Relaxed structures from a DFT study of CNH2 adsorbed on Si-terminated C49-TiSi2(021) (axes a < c < b)

They can include metastable forms and reference structures, such as a clean host or a free molecule. Learned potentials proposed many of the starting structures, and made any amorphous part.

A slab (CH2NSi60Ti30), relaxed in rev-vdW-DF2 with the first 50 atoms held:
94
Lattice="11.7086 0 0 -1.6479 11.592 0 0 0 25" pbc="T T F"
Si 1.822 2.099 6
Si 10.859 4.418 6
Si 8.188 6.736 6
Si 5.517 9.055 6
Si 2.845 11.373 6
Si 8.806 2.053 6.371
Si 6.135 4.371 6.371
Si 3.464 6.689 6.371
Si 0.793 9.008 6.371
Si 9.83 11.326 6.371
Ti 7.108 0.096 7.026
Ti 4.437 2.414 7.026
Ti 1.766 4.732 7.026
Ti -0.906 7.051 7.026
Ti 8.132 9.369 7.026
Ti 11.299 2.226 7.299
Ti 8.627 4.544 7.299
Ti 5.956 6.863 7.299
Ti 3.285 9.181 7.299
Ti 0.614 11.499 7.299
Si 9.6 0.269 7.954
Si 6.929 2.587 7.954
Si 4.258 4.906 7.954
Si 1.586 7.224 7.954
Si -1.085 9.543 7.954
Si 4.876 0.222 8.325
Si 2.205 2.541 8.325
Si -0.466 4.859 8.325
Si 8.571 7.177 8.325
Si 5.9 9.496 8.325
Si 0.732 0.844 9.162
Si 9.77 3.162 9.162
Si 7.098 5.481 9.162
Si 4.427 7.799 9.162
Si 1.756 10.117 9.162
Si 7.717 0.797 9.533
Si 5.045 3.115 9.533
Si 2.374 5.434 9.533
Si -0.297 7.752 9.533
Si 8.74 10.07 9.533
Ti 3.347 1.158 10.188
Ti 0.676 3.477 10.188
Ti 9.713 5.795 10.188
Ti 7.042 8.114 10.188
Ti 4.371 10.432 10.188
Ti 10.209 0.97 10.46
Ti 7.538 3.289 10.46
Ti 4.866 5.607 10.46
Ti 2.195 7.926 10.46
Ti -0.476 10.244 10.46
Si 5.851 1.335 11.126
Si 0.498 5.98 11.126
Si 9.536 8.292 11.13
Si 6.867 10.608 11.13
Si 3.168 3.65 11.151
Si 1.123 1.294 11.51
Si 10.186 3.634 11.511
Si 7.518 5.966 11.514
Si 4.849 8.283 11.515
Si 2.164 10.596 11.511
Si 8.724 1.95 12.343
Si 6.05 4.271 12.322
Si 3.377 6.591 12.322
Si 0.703 8.912 12.343
Si 9.707 11.185 12.283
Si 3.944 1.809 12.779
Si 1.236 4.16 12.78
Si 10.29 6.468 12.802
Si 7.63 8.791 12.811
Si 4.955 11.098 12.802
Ti 8.59 4.495 13.334
Ti 5.919 6.82 13.34
Ti 3.241 9.137 13.334
Ti 11.281 2.143 13.4
Ti 0.535 11.471 13.399
Ti 6.473 2.05 13.608
Ti 3.809 4.388 13.612
Ti 1.118 6.697 13.608
Ti 10.165 9.009 13.59
Ti 7.489 11.331 13.59
Si 4.821 0.114 14.351
Si 2.218 2.555 14.402
Si -0.566 4.789 14.351
Si 8.491 7.09 14.357
Si 5.824 9.405 14.357
Si 6.23 4.474 14.636
Si 3.553 6.797 14.636
Si 8.905 2.146 14.67
Si 0.871 9.118 14.67
Si 9.845 11.342 14.728
C 1.056 1.214 14.865
N 0.647 0.737 16.227
H 1.397 0.3 16.776
H 0.112 1.417 16.78

A slab (CH2NSi60Ti30), relaxed in rev-vdW-DF2 with the first 50 atoms held:
94
Lattice="11.7086 0 0 -1.6479 11.592 0 0 0 25" pbc="T T F"
Si 1.822 2.099 6
Si 10.859 4.418 6
Si 8.188 6.736 6
Si 5.517 9.055 6
Si 2.845 11.373 6
Si 8.806 2.053 6.371
Si 6.135 4.371 6.371
Si 3.464 6.689 6.371
Si 0.793 9.008 6.371
Si 9.83 11.326 6.371
Ti 7.108 0.096 7.026
Ti 4.437 2.414 7.026
Ti 1.766 4.732 7.026
Ti -0.906 7.051 7.026
Ti 8.132 9.369 7.026
Ti 11.299 2.226 7.299
Ti 8.627 4.544 7.299
Ti 5.956 6.863 7.299
Ti 3.285 9.181 7.299
Ti 0.614 11.499 7.299
Si 9.6 0.269 7.954
Si 6.929 2.587 7.954
Si 4.258 4.906 7.954
Si 1.586 7.224 7.954
Si -1.085 9.543 7.954
Si 4.876 0.222 8.325
Si 2.205 2.541 8.325
Si -0.466 4.859 8.325
Si 8.571 7.177 8.325
Si 5.9 9.496 8.325
Si 0.732 0.844 9.162
Si 9.77 3.162 9.162
Si 7.098 5.481 9.162
Si 4.427 7.799 9.162
Si 1.756 10.117 9.162
Si 7.717 0.797 9.533
Si 5.045 3.115 9.533
Si 2.374 5.434 9.533
Si -0.297 7.752 9.533
Si 8.74 10.07 9.533
Ti 3.347 1.158 10.188
Ti 0.676 3.477 10.188
Ti 9.713 5.795 10.188
Ti 7.042 8.114 10.188
Ti 4.371 10.432 10.188
Ti 10.209 0.97 10.46
Ti 7.538 3.289 10.46
Ti 4.866 5.607 10.46
Ti 2.195 7.926 10.46
Ti -0.476 10.244 10.46
Si 5.843 1.337 11.14
Si 0.503 5.979 11.133
Si 9.54 8.296 11.135
Si 6.863 10.612 11.137
Si 3.175 3.65 11.152
Si 1.135 1.315 11.509
Si 10.177 3.626 11.489
Si 7.509 5.963 11.516
Si 4.83 8.267 11.503
Si 2.172 10.582 11.51
Si 8.681 1.956 12.341
Si 3.381 6.536 12.344
Si 0.702 8.884 12.32
Si 9.714 11.215 12.316
Si 6.063 4.288 12.361
Si 3.904 1.777 12.766
Si 1.259 4.158 12.8
Si 10.306 6.48 12.815
Si 7.626 8.799 12.814
Si 4.937 11.104 12.816
Ti 11.218 2.181 13.306
Ti 8.632 4.494 13.312
Ti 5.903 6.86 13.337
Ti 3.246 9.102 13.33
Ti 0.549 11.416 13.318
Ti 1.136 6.684 13.625
Ti 10.17 9.021 13.611
Ti 7.463 11.348 13.624
Ti 6.351 2.081 13.675
Ti 3.855 4.245 13.706
Si 1.968 2.338 14.218
Si 4.752 0.055 14.338
Si -0.541 4.768 14.349
Si 8.52 7.125 14.379
Si 5.816 9.418 14.359
Si 0.891 9.088 14.637
Si 9.875 11.427 14.633
Si 8.833 2.199 14.658
Si 6.487 4.715 14.739
Si 3.588 6.734 14.653
C 5.385 3.285 15.109
N 4.243 3.399 15.877
H 3.771 2.534 16.159
H 4.163 4.146 16.573

A slab (CH2NSi60Ti30), relaxed in rev-vdW-DF2 with the first 50 atoms held:
94
Lattice="11.7086 0 0 -1.6479 11.592 0 0 0 25" pbc="T T F"
Si 1.822 2.099 6
Si 10.859 4.418 6
Si 8.188 6.736 6
Si 5.517 9.055 6
Si 2.845 11.373 6
Si 8.806 2.053 6.371
Si 6.135 4.371 6.371
Si 3.464 6.689 6.371
Si 0.793 9.008 6.371
Si 9.83 11.326 6.371
Ti 7.108 0.096 7.026
Ti 4.437 2.414 7.026
Ti 1.766 4.732 7.026
Ti -0.906 7.051 7.026
Ti 8.132 9.369 7.026
Ti 11.299 2.226 7.299
Ti 8.627 4.544 7.299
Ti 5.956 6.863 7.299
Ti 3.285 9.181 7.299
Ti 0.614 11.499 7.299
Si 9.6 0.269 7.954
Si 6.929 2.587 7.954
Si 4.258 4.906 7.954
Si 1.586 7.224 7.954
Si -1.085 9.543 7.954
Si 4.876 0.222 8.325
Si 2.205 2.541 8.325
Si -0.466 4.859 8.325
Si 8.571 7.177 8.325
Si 5.9 9.496 8.325
Si 0.732 0.844 9.162
Si 9.77 3.162 9.162
Si 7.098 5.481 9.162
Si 4.427 7.799 9.162
Si 1.756 10.117 9.162
Si 7.717 0.797 9.533
Si 5.045 3.115 9.533
Si 2.374 5.434 9.533
Si -0.297 7.752 9.533
Si 8.74 10.07 9.533
Ti 3.347 1.158 10.188
Ti 0.676 3.477 10.188
Ti 9.713 5.795 10.188
Ti 7.042 8.114 10.188
Ti 4.371 10.432 10.188
Ti 10.209 0.97 10.46
Ti 7.538 3.289 10.46
Ti 4.866 5.607 10.46
Ti 2.195 7.926 10.46
Ti -0.476 10.244 10.46
Si 5.842 1.336 11.135
Si 3.174 3.657 11.129
Si 0.497 5.973 11.139
Si 9.534 8.289 11.14
Si 6.865 10.608 11.14
Si 1.144 1.325 11.51
Si 10.18 3.637 11.514
Si 7.512 5.949 11.509
Si 4.839 8.27 11.513
Si 2.167 10.595 11.511
Si 8.711 1.942 12.324
Si 6.037 4.233 12.277
Si 3.363 6.574 12.346
Si 0.691 8.902 12.316
Si 9.738 11.225 12.327
Si 3.928 1.823 12.809
Si 1.253 4.144 12.814
Si 10.274 6.462 12.827
Si 7.613 8.776 12.816
Si 4.948 11.1 12.819
Ti 11.254 2.175 13.339
Ti 8.58 4.503 13.34
Ti 3.245 9.152 13.34
Ti 0.565 11.453 13.328
Ti 5.915 6.793 13.373
Ti 6.463 2.062 13.606
Ti 3.814 4.351 13.615
Ti 1.1 6.702 13.607
Ti 10.15 9.008 13.61
Ti 7.484 11.326 13.609
Si 4.798 0.142 14.363
Si 2.136 2.456 14.366
Si -0.535 4.776 14.366
Si 8.482 7.09 14.384
Si 5.806 9.401 14.368
Si 8.904 2.15 14.638
Si 0.855 9.135 14.626
Si 9.916 11.425 14.642
Si 6.256 4.389 14.71
Si 3.474 6.844 14.711
C 4.942 5.744 15.02
N 5.569 5.372 16.324
H 6.118 6.124 16.758
H 4.954 4.902 16.998

A slab (CH2NSi60Ti30), relaxed in rev-vdW-DF2 with the first 50 atoms held:
94
Lattice="11.7086 0 0 -1.6479 11.592 0 0 0 25" pbc="T T F"
Si 1.822 2.099 6
Si 10.859 4.418 6
Si 8.188 6.736 6
Si 5.517 9.055 6
Si 2.845 11.373 6
Si 8.806 2.053 6.371
Si 6.135 4.371 6.371
Si 3.464 6.689 6.371
Si 0.793 9.008 6.371
Si 9.83 11.326 6.371
Ti 7.108 0.096 7.026
Ti 4.437 2.414 7.026
Ti 1.766 4.732 7.026
Ti -0.906 7.051 7.026
Ti 8.132 9.369 7.026
Ti 11.299 2.226 7.299
Ti 8.627 4.544 7.299
Ti 5.956 6.863 7.299
Ti 3.285 9.181 7.299
Ti 0.614 11.499 7.299
Si 9.6 0.269 7.954
Si 6.929 2.587 7.954
Si 4.258 4.906 7.954
Si 1.586 7.224 7.954
Si -1.085 9.543 7.954
Si 4.876 0.222 8.325
Si 2.205 2.541 8.325
Si -0.466 4.859 8.325
Si 8.571 7.177 8.325
Si 5.9 9.496 8.325
Si 0.732 0.844 9.162
Si 9.77 3.162 9.162
Si 7.098 5.481 9.162
Si 4.427 7.799 9.162
Si 1.756 10.117 9.162
Si 7.717 0.797 9.533
Si 5.045 3.115 9.533
Si 2.374 5.434 9.533
Si -0.297 7.752 9.533
Si 8.74 10.07 9.533
Ti 3.347 1.158 10.188
Ti 0.676 3.477 10.188
Ti 9.713 5.795 10.188
Ti 7.042 8.114 10.188
Ti 4.371 10.432 10.188
Ti 10.209 0.97 10.46
Ti 7.538 3.289 10.46
Ti 4.866 5.607 10.46
Ti 2.195 7.926 10.46
Ti -0.476 10.244 10.46
Si 5.851 1.334 11.121
Si 3.164 3.646 11.147
Si 0.497 5.98 11.121
Si 9.535 8.29 11.13
Si 6.866 10.607 11.13
Si 1.143 1.317 11.528
Si 10.189 3.639 11.515
Si 7.516 5.964 11.516
Si 4.847 8.28 11.516
Si 2.169 10.599 11.514
Si 8.728 1.954 12.338
Si 6.045 4.271 12.324
Si 3.378 6.586 12.324
Si 0.706 8.915 12.338
Si 9.732 11.213 12.31
Si 3.954 1.798 12.769
Si 1.223 4.167 12.77
Si 10.291 6.463 12.796
Si 7.628 8.79 12.806
Si 4.951 11.098 12.796
Ti 8.586 4.492 13.337
Ti 5.916 6.817 13.346
Ti 3.239 9.133 13.337
Ti 11.272 2.165 13.417
Ti 0.558 11.465 13.417
Ti 6.475 2.047 13.606
Ti 3.792 4.369 13.615
Ti 1.116 6.698 13.606
Ti 10.165 8.992 13.585
Ti 7.472 11.33 13.585
Si 2.171 2.502 14.306
Si 4.831 0.119 14.359
Si -0.562 4.799 14.36
Si 8.492 7.083 14.352
Si 5.817 9.405 14.352
Si 6.217 4.465 14.638
Si 3.546 6.784 14.638
Si 9.881 11.385 14.643
Si 8.895 2.137 14.666
Si 0.864 9.107 14.666
C 1.055 1.197 15.055
N 1.106 1.235 16.51
H 1.492 0.4 16.952
H 0.248 1.547 16.966

A slab (CH2NSi60Ti30), relaxed in rev-vdW-DF2 with the first 50 atoms held:
94
Lattice="11.7086 0 0 -1.6479 11.592 0 0 0 25" pbc="T T F"
Si 1.822 2.099 6
Si 10.859 4.418 6
Si 8.188 6.736 6
Si 5.517 9.055 6
Si 2.845 11.373 6
Si 8.806 2.053 6.371
Si 6.135 4.371 6.371
Si 3.464 6.689 6.371
Si 0.793 9.008 6.371
Si 9.83 11.326 6.371
Ti 7.108 0.096 7.026
Ti 4.437 2.414 7.026
Ti 1.766 4.732 7.026
Ti -0.906 7.051 7.026
Ti 8.132 9.369 7.026
Ti 11.299 2.226 7.299
Ti 8.627 4.544 7.299
Ti 5.956 6.863 7.299
Ti 3.285 9.181 7.299
Ti 0.614 11.499 7.299
Si 9.6 0.269 7.954
Si 6.929 2.587 7.954
Si 4.258 4.906 7.954
Si 1.586 7.224 7.954
Si -1.085 9.543 7.954
Si 4.876 0.222 8.325
Si 2.205 2.541 8.325
Si -0.466 4.859 8.325
Si 8.571 7.177 8.325
Si 5.9 9.496 8.325
Si 0.732 0.844 9.162
Si 9.77 3.162 9.162
Si 7.098 5.481 9.162
Si 4.427 7.799 9.162
Si 1.756 10.117 9.162
Si 7.717 0.797 9.533
Si 5.045 3.115 9.533
Si 2.374 5.434 9.533
Si -0.297 7.752 9.533
Si 8.74 10.07 9.533
Ti 3.347 1.158 10.188
Ti 0.676 3.477 10.188
Ti 9.713 5.795 10.188
Ti 7.042 8.114 10.188
Ti 4.371 10.432 10.188
Ti 10.209 0.97 10.46
Ti 7.538 3.289 10.46
Ti 4.866 5.607 10.46
Ti 2.195 7.926 10.46
Ti -0.476 10.244 10.46
Si 5.851 1.335 11.122
Si 0.498 5.981 11.122
Si 9.537 8.293 11.133
Si 6.869 10.609 11.133
Si 3.163 3.643 11.155
Si 1.148 1.321 11.518
Si 10.177 3.649 11.505
Si 7.513 5.964 11.516
Si 4.847 8.278 11.516
Si 2.182 10.591 11.505
Si 8.717 1.95 12.324
Si 6.04 4.272 12.325
Si 3.379 6.582 12.325
Si 0.705 8.907 12.324
Si 9.752 11.236 12.354
Si 3.964 1.787 12.778
Si 1.212 4.18 12.773
Si 10.29 6.465 12.805
Si 7.632 8.793 12.805
Si 4.955 11.098 12.802
Ti 11.234 2.205 13.339
Ti 8.581 4.493 13.338
Ti 5.918 6.819 13.348
Ti 3.241 9.13 13.341
Ti 0.599 11.433 13.345
Ti 6.47 2.047 13.607
Ti 3.786 4.363 13.622
Ti 1.116 6.696 13.607
Ti 10.166 9.004 13.591
Ti 7.486 11.333 13.594
Si 2.115 2.44 14.226
Si 4.834 0.111 14.361
Si -0.567 4.795 14.36
Si 8.495 7.094 14.355
Si 5.829 9.41 14.355
Si 8.891 2.136 14.647
Si 6.211 4.467 14.637
Si 3.548 6.779 14.639
Si 0.86 9.102 14.648
Si 9.934 11.437 14.678
C 1.097 1.206 15.204
N 1.243 1.295 16.595
H 1.689 2.123 16.985
H 0.525 0.89 17.192
